Relaxed structures from a DFT study of interstitial Cu at the Σ7 (321)[-111] symmetric tilt grain boundary in diamond-cubic Si

They can include metastable forms and reference structures, such as a clean host or a free molecule. Learned potentials proposed many of the starting structures, and made any amorphous part.

A periodic cell (CuSi252, charge +1), relaxed in r2SCAN:
253
Lattice="12.5729 -5.8805 0 3.1432 11.7609 0 0 0 30.6674" pbc="T T T"
Si 6.705 -1.813 0.187
Si 3.562 4.068 0.188
Si 12.992 4.067 0.188
Si 5.906 0.211 0.986
Si 2.764 6.092 0.986
Si 12.193 6.092 0.984
Si 3.585 0.388 1.122
Si 13.015 0.387 1.122
Si 9.872 6.268 1.121
Si 13.039 -3.374 1.265
Si 9.895 2.506 1.265
Si 6.752 8.387 1.265
Si 2.802 2.484 1.717
Si 12.231 2.484 1.717
Si 9.088 8.365 1.716
Si 9.819 -1.415 2.07
Si 6.676 4.466 2.071
Si 3.532 10.345 2.072
Si 12.15 -1.421 2.239
Si 9.008 4.46 2.238
Si 5.864 10.34 2.24
Si 12.281 -5.118 2.763
Si 9.137 0.763 2.763
Si 5.994 6.644 2.763
Si 6.812 0.782 3.021
Si 3.669 6.662 3.022
Si 13.099 6.662 3.02
Si 9.07 -3.005 3.646
Si 5.927 2.875 3.647
Si 2.784 8.755 3.65
Si 6.724 -2.973 3.84
Si 3.581 2.908 3.84
Si 13.01 2.907 3.841
Si 3.582 -0.926 4.401
Si 13.012 -0.927 4.4
Si 9.869 4.955 4.399
Si 5.952 -0.866 4.472
Si 2.808 5.015 4.472
Si 12.238 5.015 4.471
Si 0.46 1.182 5.026
Si 9.889 1.182 5.026
Si 6.746 7.063 5.027
Si 2.799 1.165 5.183
Si 12.228 1.164 5.183
Si 9.085 7.045 5.182
Si 9.884 -2.57 5.814
Si 12.244 -2.616 5.832
Si 6.741 3.31 5.815
Si 9.101 3.265 5.831
Si 5.958 9.146 5.834
Si 3.597 9.189 5.82
Si 9.094 -0.478 6.54
Si 5.951 5.402 6.541
Si 15.381 5.403 6.542
Si 6.736 -0.454 6.63
Si 3.593 5.427 6.631
Si 13.022 5.427 6.63
Si 9.088 -4.224 7.3
Si 5.946 1.656 7.301
Si 2.802 7.534 7.307
Si 3.591 1.603 7.354
Si 13.019 1.602 7.356
Si 9.876 7.484 7.354
Si 13.028 -2.19 8.017
Si 9.884 3.691 8.017
Si 12.238 3.724 8.049
Si 6.741 9.572 8.019
Si 5.951 -2.156 8.051
Si 2.808 3.724 8.052
Si 0.45 -0.081 8.754
Si 2.811 -0.101 8.78
Si 9.878 -0.083 8.753
Si 12.239 -0.104 8.781
Si 6.736 5.798 8.753
Si 9.097 5.778 8.78
Si 12.233 -3.867 9.457
Si 9.875 -3.797 9.469
Si 9.091 2.012 9.456
Si 6.733 2.083 9.47
Si 5.947 7.892 9.458
Si 3.59 7.96 9.479
Si 6.728 -1.722 10.231
Si 3.589 4.159 10.232
Si 13.017 4.161 10.228
Si 9.078 -1.726 10.275
Si 5.938 4.155 10.276
Si 2.794 10.035 10.275
Si 5.969 0.421 10.928
Si 2.823 6.295 10.939
Si 12.254 6.301 10.926
Si 3.611 0.318 10.957
Si 13.038 0.317 10.959
Si 9.896 6.198 10.956
Si 13.007 -3.462 11.632
Si 2.805 2.42 11.61
Si 9.866 2.418 11.628
Si 12.236 2.421 11.606
Si 6.719 8.296 11.631
Si 9.09 8.298 11.61
Si 12.182 -1.38 12.373
Si 9.048 4.499 12.372
Si 5.905 10.38 12.371
Si 9.858 -1.309 12.504
Si 6.722 4.573 12.504
Si 3.581 10.451 12.501
Si 6.762 0.882 13.107
Si 3.614 6.758 13.125
Si 13.045 6.763 13.104
Si 12.259 -5.068 13.193
Si 9.119 0.817 13.197
Si 5.974 6.694 13.202
Si 6.878 -3.041 13.705
Si 3.741 2.827 13.711
Si 13.168 2.844 13.701
Si 9.16 -2.946 14.074
Si 6.025 2.938 14.077
Si 2.876 8.822 14.077
Si 5.938 -0.985 14.206
Si 2.763 4.869 14.195
Si 12.222 4.897 14.204
Si 3.667 -1.69 14.482
Si 13.075 -1.708 14.49
Si 9.952 4.182 14.484
Si 13.041 -4.01 15.187
Si 9.9 1.876 15.19
Si 6.767 7.765 15.183
Si 2.776 1.735 15.519
Si 12.211 1.752 15.514
Si 9.071 7.611 15.511
Si 3.582 -0.29 16.317
Si 12.989 -0.284 16.307
Si 9.87 5.587 16.312
Si 5.903 -0.469 16.449
Si 12.191 5.418 16.446
Si 2.804 5.463 16.424
Si 9.007 -2.6 16.58
Si 5.901 3.299 16.583
Si 2.74 9.205 16.576
Si 6.674 -2.57 17.048
Si 3.567 3.31 17.045
Si 12.981 3.326 17.041
Si 12.236 -4.547 17.385
Si 9.091 1.345 17.397
Si 5.987 7.223 17.392
Si 9.905 -4.538 17.574
Si 6.76 1.34 17.57
Si 3.661 7.276 17.558
Si 9.694 -0.852 18.096
Si 6.647 5.039 18.087
Si 3.492 10.925 18.101
Si 2.674 -0.878 18.345
Si 12.008 -0.851 18.336
Si 8.971 5.02 18.351
Cu 1.81 4.892 18.551
Si 12.968 -2.982 18.986
Si 9.846 2.923 18.982
Si 6.711 8.8 18.986
Si 2.815 2.814 19.183
Si 12.196 2.905 19.158
Si 9.056 8.771 19.177
Si 5.918 0.842 19.738
Si 12.192 6.724 19.735
Si 2.797 6.776 19.73
Si 3.552 0.714 19.837
Si 12.942 0.794 19.807
Si 9.822 6.663 19.811
Si 5.9 4.62 20.347
Si 9.018 -1.268 20.38
Si 15.308 4.624 20.362
Si 6.683 -1.253 20.532
Si 3.561 4.624 20.521
Si 12.971 4.633 20.524
Si 9.813 -3.352 21.174
Si 12.175 -3.387 21.167
Si 6.672 2.535 21.172
Si 9.034 2.492 21.152
Si 3.535 8.44 21.207
Si 5.895 8.366 21.154
Si 0.389 0.395 21.887
Si 9.819 0.399 21.882
Si 6.678 6.273 21.882
Si 2.745 0.362 21.992
Si 12.18 0.368 21.974
Si 9.037 6.252 21.969
Si 12.969 -1.736 22.649
Si 9.824 4.142 22.644
Si 5.892 -1.687 22.702
Si 2.748 4.197 22.693
Si 12.179 4.197 22.696
Si 6.681 10.014 22.655
Si 9.03 -3.774 23.361
Si 3.536 2.077 23.394
Si 5.89 2.11 23.359
Si 12.958 2.076 23.394
Si 2.738 7.987 23.377
Si 9.818 7.952 23.395
Si 6.674 0.021 24.123
Si 9.036 0.001 24.096
Si 3.534 5.898 24.123
Si 5.894 5.879 24.096
Si 12.958 5.9 24.125
Si 15.318 5.882 24.099
Si 12.18 -2.165 24.819
Si 9.822 -2.094 24.8
Si 9.039 3.716 24.814
Si 6.681 3.786 24.802
Si 5.894 9.592 24.823
Si 3.537 9.67 24.807
Si 12.977 -4.237 25.622
Si 2.754 1.641 25.574
Si 9.832 1.644 25.622
Si 12.181 1.638 25.575
Si 6.691 7.521 25.624
Si 9.04 7.518 25.575
Si 3.517 -0.5 26.273
Si 12.946 -0.501 26.274
Si 5.876 -0.398 26.301
Si 9.802 5.378 26.274
Si 2.731 5.479 26.3
Si 12.16 5.481 26.302
Si 6.678 -2.501 26.952
Si 9.048 -2.499 26.973
Si 3.535 3.379 26.955
Si 5.905 3.381 26.974
Si 12.963 3.379 26.953
Si 2.76 9.262 26.977
Si 9.869 -4.579 27.714
Si 6.726 1.301 27.715
Si 3.583 7.181 27.714
Si 12.194 -4.652 27.852
Si 9.05 1.228 27.851
Si 5.908 7.107 27.852
Si 2.724 -0.963 28.452
Si 12.153 -0.965 28.453
Si 9.795 -0.897 28.541
Si 9.011 4.916 28.453
Si 6.653 4.982 28.542
Si 3.51 10.864 28.543
Si 8.891 8.842 29.05
Si 2.604 2.961 29.051
Si 12.034 2.96 29.051
Si 12.895 -3.017 29.425
Si 9.751 2.864 29.425
Si 6.609 8.745 29.423
Si 3.55 0.906 29.547
Si 12.98 0.905 29.546
Si 9.836 6.786 29.545
Si 5.82 1.617 29.826
Si 2.676 7.496 29.825
Si 12.106 7.497 29.824
Si 9.014 -1.96 30.532
Si 5.871 3.92 30.534
Si 2.727 9.8 30.534

A periodic cell (CuSi252, charge +1), relaxed in r2SCAN:
253
Lattice="12.5729 -5.8805 0 3.1432 11.7609 0 0 0 30.6674" pbc="T T T"
Si 6.674 -1.776 0.163
Si 3.531 4.104 0.163
Si 12.96 4.105 0.164
Si 5.875 0.248 0.96
Si 2.732 6.128 0.96
Si 12.161 6.129 0.961
Si 3.554 0.423 1.097
Si 12.984 0.424 1.097
Si 9.84 6.304 1.097
Si 13.008 -3.337 1.239
Si 9.864 2.542 1.239
Si 6.721 8.422 1.238
Si 2.771 2.52 1.69
Si 12.199 2.52 1.692
Si 9.057 8.4 1.691
Si 9.788 -1.379 2.045
Si 6.645 4.501 2.044
Si 3.501 10.383 2.043
Si 12.119 -1.385 2.213
Si 8.976 4.495 2.214
Si 5.833 10.374 2.211
Si 12.25 -5.081 2.736
Si 9.107 0.799 2.737
Si 5.964 6.679 2.737
Si 6.782 0.817 2.995
Si 3.639 6.698 2.994
Si 13.069 6.698 2.995
Si 9.04 -2.97 3.621
Si 5.898 2.91 3.62
Si 2.753 8.792 3.617
Si 6.694 -2.938 3.814
Si 3.551 2.943 3.812
Si 12.98 2.943 3.814
Si 3.553 -0.892 4.37
Si 12.982 -0.891 4.373
Si 5.922 -0.831 4.445
Si 2.779 5.05 4.443
Si 9.839 4.989 4.374
Si 12.209 5.05 4.446
Si 0.43 1.218 4.997
Si 9.858 1.216 4.999
Si 6.717 7.097 4.999
Si 2.769 1.198 5.151
Si 12.197 1.199 5.155
Si 9.056 7.08 5.157
Si 12.214 -2.581 5.804
Si 9.854 -2.537 5.788
Si 6.713 3.344 5.787
Si 9.073 3.3 5.806
Si 3.568 9.228 5.782
Si 5.928 9.181 5.804
Si 9.063 -0.445 6.513
Si 5.923 5.437 6.513
Si 15.351 5.439 6.511
Si 6.706 -0.421 6.604
Si 3.564 5.461 6.6
Si 12.993 5.462 6.605
Si 9.06 -4.19 7.276
Si 3.564 1.635 7.32
Si 12.988 1.637 7.326
Si 5.92 1.69 7.273
Si 9.848 7.517 7.328
Si 2.77 7.572 7.261
Si 12.998 -2.157 7.989
Si 5.924 -2.123 8.027
Si 9.857 3.724 7.991
Si 2.779 3.754 8.015
Si 12.21 3.758 8.025
Si 6.714 9.608 7.989
Si 2.784 -0.065 8.749
Si 9.845 -0.052 8.726
Si 12.205 -0.072 8.747
Si 0.423 -0.043 8.721
Si 6.71 5.831 8.725
Si 9.071 5.812 8.754
Si 9.847 -3.764 9.445
Si 12.205 -3.832 9.432
Si 9.068 2.045 9.431
Si 6.71 2.115 9.442
Si 5.917 7.925 9.423
Si 3.56 8.006 9.424
Si 6.701 -1.689 10.208
Si 3.565 4.181 10.192
Si 5.914 4.187 10.247
Si 12.989 4.195 10.205
Si 2.764 10.073 10.238
Si 9.052 -1.695 10.255
Si 2.774 6.322 10.838
Si 12.994 0.344 10.927
Si 3.589 0.364 10.921
Si 5.946 0.455 10.903
Si 9.869 6.23 10.931
Si 12.227 6.335 10.905
Si 12.98 -3.429 11.606
Si 9.845 2.445 11.605
Si 2.777 2.459 11.588
Si 12.217 2.452 11.586
Si 6.69 8.344 11.593
Si 9.061 8.33 11.588
Si 9.031 4.527 12.348
Si 5.884 10.429 12.332
Si 12.156 -1.353 12.357
Si 9.826 -1.287 12.49
Si 6.705 4.588 12.476
Si 3.564 10.503 12.456
Si 3.579 6.751 13.01
Si 6.743 0.919 13.08
Si 5.945 6.715 13.138
Si 13.017 6.793 13.084
Si 12.233 -5.026 13.178
Si 9.099 0.846 13.176
Si 6.825 -3.014 13.694
Si 3.718 2.866 13.687
Si 13.132 2.852 13.699
Si 2.851 8.858 14.003
Si 9.115 -2.925 14.065
Si 6 2.966 14.059
Si 5.918 -0.941 14.187
Si 2.765 4.92 14.177
Si 12.206 4.922 14.187
Si 3.642 -1.615 14.443
Si 13.066 -1.665 14.47
Si 9.933 4.21 14.459
Si 6.698 7.842 15.134
Si 13.014 -3.969 15.176
Si 9.87 1.907 15.172
Cu 4.25 7.509 15.4
Si 2.751 1.784 15.5
Si 12.178 1.757 15.504
Si 9.016 7.642 15.515
Si 13 -0.253 16.298
Si 3.549 -0.242 16.297
Si 9.827 5.611 16.292
Si 5.87 -0.429 16.43
Si 2.755 5.477 16.439
Si 12.157 5.45 16.426
Si 8.979 -2.561 16.572
Si 5.861 3.324 16.567
Si 2.704 9.213 16.653
Si 6.641 -2.527 17.035
Si 12.924 3.344 17.03
Si 3.531 3.365 17.025
Si 12.206 -4.505 17.384
Si 9.071 1.366 17.381
Si 5.913 7.247 17.427
Si 9.873 -4.507 17.556
Si 6.74 1.373 17.555
Si 3.572 7.26 17.699
Si 9.747 -0.814 18.07
Si 6.605 5.057 18.078
Si 3.469 10.972 18.107
Si 2.649 -0.809 18.335
Si 12.078 -0.831 18.329
Si 8.932 5.052 18.335
Si 12.958 -2.921 18.965
Si 9.811 2.956 18.964
Si 6.672 8.864 18.971
Si 2.732 2.936 19.146
Si 12.159 2.931 19.162
Si 9.019 8.81 19.16
Si 5.879 0.885 19.717
Si 12.158 6.764 19.718
Si 3.51 0.832 19.789
Si 12.9 0.815 19.803
Si 2.689 6.733 19.82
Si 9.788 6.7 19.79
Si 8.999 -1.227 20.34
Si 5.855 4.655 20.349
Si 15.277 4.658 20.36
Si 6.659 -1.207 20.502
Si 3.517 4.645 20.527
Si 12.938 4.674 20.506
Si 12.143 -3.353 21.135
Si 9.002 2.526 21.136
Si 5.856 8.407 21.136
Si 9.783 -3.31 21.151
Si 6.643 2.57 21.154
Si 3.496 8.461 21.177
Si 0.361 0.438 21.869
Si 2.72 0.414 21.947
Si 9.781 0.432 21.866
Si 6.648 6.315 21.863
Si 9.006 6.29 21.95
Si 12.136 0.406 21.966
Si 12.935 -1.703 22.627
Si 9.794 4.181 22.623
Si 6.653 10.065 22.619
Si 5.866 -1.646 22.673
Si 2.717 4.224 22.694
Si 12.149 4.235 22.678
Si 8.999 -3.733 23.337
Si 5.857 2.146 23.34
Si 3.503 2.105 23.381
Si 12.928 2.114 23.377
Si 2.709 8.028 23.357
Si 9.789 7.994 23.371
Si 8.999 0.038 24.079
Si 6.64 0.059 24.104
Si 3.5 5.938 24.107
Si 5.861 5.92 24.075
Si 12.929 5.941 24.102
Si 15.29 5.921 24.08
Si 9.791 -2.056 24.779
Si 12.149 -2.127 24.796
Si 6.65 3.826 24.778
Si 9.007 3.754 24.793
Si 5.865 9.636 24.79
Si 3.507 9.71 24.786
Si 12.945 -4.198 25.603
Si 2.722 1.673 25.558
Si 9.801 1.682 25.599
Si 12.15 1.677 25.555
Si 6.66 7.564 25.597
Si 9.009 7.558 25.55
Si 9.772 5.418 26.249
Si 3.485 -0.466 26.254
Si 12.914 -0.463 26.251
Si 5.842 -0.361 26.28
Si 2.7 5.519 26.282
Si 12.129 5.521 26.278
Si 6.647 -2.463 26.93
Si 3.504 3.417 26.931
Si 12.933 3.419 26.931
Si 9.016 -2.461 26.951
Si 5.874 3.42 26.95
Si 2.73 9.302 26.955
Si 9.837 -4.541 27.692
Si 6.694 1.339 27.691
Si 3.552 7.22 27.692
Si 12.162 -4.614 27.83
Si 9.019 1.266 27.828
Si 5.876 7.147 27.826
Si 2.692 -0.929 28.431
Si 12.122 -0.926 28.429
Si 8.979 4.954 28.428
Si 9.764 -0.859 28.518
Si 6.622 5.022 28.516
Si 3.478 10.903 28.521
Si 2.573 2.998 29.027
Si 12.002 2.999 29.027
Si 8.86 8.879 29.026
Si 12.863 -2.978 29.4
Si 9.72 2.902 29.4
Si 6.577 8.781 29.4
Si 3.519 0.943 29.522
Si 12.948 0.944 29.522
Si 9.805 6.824 29.522
Si 5.789 1.654 29.801
Si 2.646 7.535 29.802
Si 12.075 7.535 29.802
Si 8.982 -1.923 30.508
Si 5.84 3.958 30.507
Si 2.695 9.838 30.509

A periodic cell (CuSi252, charge +1), relaxed in r2SCAN:
253
Lattice="12.5729 -5.8805 0 3.1432 11.7609 0 0 0 30.6674" pbc="T T T"
Si 6.669 -1.764 0.158
Si 3.526 4.116 0.157
Si 12.957 4.116 0.156
Si 5.87 0.26 0.954
Si 2.727 6.14 0.954
Si 12.157 6.139 0.953
Si 3.549 0.435 1.091
Si 12.979 0.435 1.09
Si 9.836 6.317 1.092
Si 13.004 -3.329 1.23
Si 9.86 2.557 1.23
Si 6.717 8.435 1.232
Si 2.766 2.532 1.684
Si 12.196 2.532 1.681
Si 9.052 8.413 1.685
Si 9.784 -1.366 2.035
Si 6.64 4.514 2.038
Si 3.498 10.393 2.037
Si 12.115 -1.377 2.202
Si 8.971 4.508 2.206
Si 5.829 10.387 2.206
Si 12.247 -5.071 2.728
Si 9.103 0.813 2.723
Si 5.96 6.691 2.729
Si 6.779 0.83 2.987
Si 3.636 6.709 2.987
Si 13.065 6.71 2.985
Si 9.036 -2.958 3.607
Si 5.893 2.923 3.613
Si 2.751 8.803 3.612
Si 6.69 -2.925 3.807
Si 3.548 2.954 3.806
Si 12.978 2.955 3.801
Si 3.549 -0.879 4.365
Si 12.98 -0.883 4.359
Si 5.918 -0.818 4.438
Si 9.835 5.003 4.365
Si 2.776 5.061 4.436
Si 12.205 5.061 4.432
Si 0.427 1.228 4.989
Si 9.858 1.234 4.979
Si 6.713 7.109 4.991
Si 2.766 1.211 5.148
Si 12.198 1.208 5.136
Si 9.051 7.093 5.148
Si 12.212 -2.57 5.792
Si 9.852 -2.522 5.771
Si 9.069 3.314 5.796
Si 6.709 3.357 5.779
Si 3.567 9.237 5.779
Si 5.926 9.192 5.796
Si 9.061 -0.426 6.485
Si 5.919 5.448 6.505
Si 15.349 5.448 6.503
Si 6.704 -0.405 6.595
Si 3.562 5.471 6.593
Si 12.991 5.471 6.588
Si 9.055 -4.18 7.249
Si 3.559 1.649 7.318
Si 12.996 1.645 7.301
Si 5.914 1.704 7.265
Si 9.843 7.53 7.318
Si 2.779 7.581 7.265
Si 5.918 -2.11 8.013
Si 12.997 -2.144 7.977
Si 9.854 3.738 7.981
Si 2.778 3.77 8.014
Si 12.208 3.759 7.998
Si 6.71 9.618 7.981
Si 2.78 -0.056 8.744
Si 12.212 -0.053 8.727
Si 0.42 -0.039 8.715
Si 9.851 -0.023 8.687
Si 6.705 5.841 8.716
Si 9.063 5.825 8.745
Si 9.841 -3.755 9.413
Si 12.199 -3.824 9.412
Si 6.701 2.13 9.434
Si 9.059 2.06 9.42
Si 5.935 7.938 9.427
Si 3.576 8.007 9.433
Si 6.693 -1.674 10.193
Si 9.038 -1.672 10.181
Si 3.559 4.205 10.194
Si 5.907 4.2 10.244
Si 12.994 4.181 10.17
Si 2.771 10.073 10.234
Si 12.214 6.314 10.834
Si 3.578 0.361 10.921
Si 13.025 0.381 10.895
Si 5.935 0.468 10.892
Si 9.861 6.236 10.925
Si 2.807 6.348 10.891
Si 12.978 -3.42 11.586
Si 2.772 2.465 11.57
Si 9.833 2.463 11.595
Si 12.204 2.467 11.576
Si 6.716 8.336 11.605
Si 9.097 8.348 11.601
Si 12.155 -1.318 12.279
Si 9.008 4.539 12.346
Si 5.889 10.415 12.337
Si 9.83 -1.232 12.38
Si 6.679 4.611 12.479
Si 3.564 10.471 12.462
Si 13.028 6.736 12.991
Si 12.233 -5.052 13.126
Si 6.719 0.937 13.071
Si 3.583 6.816 13.077
Si 9.078 0.865 13.163
Si 5.951 6.74 13.175
Si 6.89 -2.98 13.716
Si 3.669 2.882 13.681
Si 13.13 2.881 13.678
Si 9.214 -2.942 13.89
Si 5.96 2.982 14.058
Si 2.84 8.864 14.055
Si 5.919 -0.929 14.184
Si 2.757 4.95 14.194
Si 12.181 4.936 14.179
Si 3.649 -1.652 14.45
Si 13.024 -1.621 14.41
Si 9.909 4.226 14.461
Si 12.938 -3.993 15.145
Si 9.853 1.917 15.17
Si 6.741 7.806 15.167
Cu 10.961 -2.453 15.417
Si 2.701 1.805 15.499
Si 12.16 1.791 15.49
Si 9.056 7.654 15.498
Si 3.511 -0.238 16.274
Si 12.923 -0.241 16.306
Si 9.831 5.624 16.298
Si 5.844 -0.389 16.418
Si 2.68 5.451 16.441
Si 12.15 5.47 16.42
Si 5.825 3.344 16.572
Si 2.692 9.219 16.566
Si 8.996 -2.507 16.765
Si 6.626 -2.491 17.018
Si 3.486 3.366 17.037
Si 12.931 3.37 17.025
Si 12.191 -4.512 17.412
Si 9.049 1.397 17.39
Si 5.914 7.26 17.369
Si 3.573 7.264 17.541
Si 9.861 -4.521 17.613
Si 6.716 1.398 17.56
Si 6.588 5.085 18.074
Si 3.455 10.945 18.082
Si 9.738 -0.74 18.193
Si 2.638 -0.815 18.325
Si 8.916 5.07 18.334
Si 12.065 -0.805 18.369
Si 12.947 -2.906 18.974
Si 9.802 2.981 18.968
Si 6.663 8.851 18.951
Si 2.72 2.941 19.163
Si 12.151 2.947 19.15
Si 9.015 8.828 19.156
Si 5.859 0.901 19.721
Si 2.732 6.78 19.715
Si 3.49 0.831 19.787
Si 12.938 0.849 19.799
Si 9.771 6.715 19.791
Si 12.139 6.759 19.764
Si 5.843 4.67 20.342
Si 15.273 4.665 20.349
Si 8.973 -1.201 20.418
Si 6.634 -1.189 20.512
Si 3.505 4.686 20.502
Si 12.934 4.67 20.518
Si 12.132 -3.343 21.142
Si 8.99 2.544 21.137
Si 5.857 8.423 21.129
Si 9.772 -3.298 21.172
Si 6.63 2.588 21.153
Si 3.497 8.465 21.15
Si 0.351 0.445 21.863
Si 2.709 0.422 21.947
Si 9.784 0.465 21.896
Si 6.636 6.329 21.86
Si 12.144 0.426 21.954
Si 8.992 6.306 21.953
Si 12.931 -1.685 22.622
Si 9.786 4.197 22.623
Si 6.641 10.075 22.622
Si 5.85 -1.632 22.682
Si 2.714 4.247 22.673
Si 12.141 4.239 22.686
Si 5.848 2.161 23.337
Si 2.709 8.039 23.336
Si 8.989 -3.724 23.352
Si 3.494 2.125 23.368
Si 12.928 2.122 23.379
Si 9.778 8.008 23.373
Si 6.635 0.075 24.102
Si 8.996 0.058 24.096
Si 5.852 5.933 24.072
Si 12.922 5.949 24.105
Si 15.283 5.931 24.075
Si 3.493 5.952 24.1
Si 12.144 -2.114 24.791
Si 9.786 -2.041 24.783
Si 6.642 3.839 24.776
Si 9 3.768 24.792
Si 5.856 9.646 24.791
Si 3.499 9.717 24.776
Si 2.716 1.689 25.547
Si 12.94 -4.186 25.595
Si 9.798 1.701 25.608
Si 12.147 1.687 25.556
Si 6.652 7.575 25.595
Si 9.001 7.571 25.551
Si 3.478 -0.451 26.246
Si 12.909 -0.453 26.25
Si 9.765 5.431 26.248
Si 5.835 -0.348 26.277
Si 2.694 5.531 26.275
Si 12.123 5.53 26.279
Si 6.641 -2.449 26.927
Si 3.498 3.429 26.924
Si 5.867 3.432 26.947
Si 12.929 3.429 26.928
Si 2.725 9.311 26.947
Si 9.01 -2.449 26.951
Si 9.832 -4.53 27.688
Si 6.688 1.352 27.687
Si 3.546 7.231 27.686
Si 12.157 -4.604 27.823
Si 9.013 1.28 27.831
Si 5.87 7.158 27.823
Si 2.687 -0.915 28.424
Si 12.116 -0.917 28.426
Si 8.973 4.967 28.425
Si 9.759 -0.846 28.515
Si 6.615 5.034 28.513
Si 3.473 10.913 28.512
Si 2.568 3.009 29.02
Si 11.997 3.009 29.022
Si 8.853 8.891 29.022
Si 12.859 -2.969 29.395
Si 9.715 2.916 29.398
Si 6.571 8.794 29.395
Si 3.513 0.955 29.516
Si 12.943 0.954 29.516
Si 9.799 6.837 29.517
Si 5.782 1.667 29.796
Si 2.64 7.546 29.795
Si 12.069 7.547 29.796
Si 8.977 -1.911 30.502
Si 5.834 3.97 30.503
Si 2.692 9.849 30.502
